Relaxed surfaces of Mo7C6 (Imm2)

Miller indices refer to the conventional cell with roughly a = 2.9 Å, b = 2.9 Å, c = 32.5 Å. A slab's termination, or an adsorbate's site, needn't be the most stable one. Unless it was free, the lattice is the bulk crystal's, which may come from another functional.

A (001) slab (6 C and 7 Mo atoms), relaxed in PBEsol with the first 5 atoms held:
13
Lattice="2.8869 0 0 0 2.9649 0 0 0 28.7136" pbc="T T F"
Mo 0 1.482 11.892
C 1.443 1.482 13.541
Mo 0 0 14.352
C 1.443 0 16.009
Mo 0 1.482 16.82
C 0 0 7.231
Mo 1.443 1.482 7.579
Mo 0 0 9.445
C 1.443 0 11.06
C 1.443 1.482 18.499
Mo 0 0 19.278
Mo 1.443 1.482 21.304
C 0 0 21.613
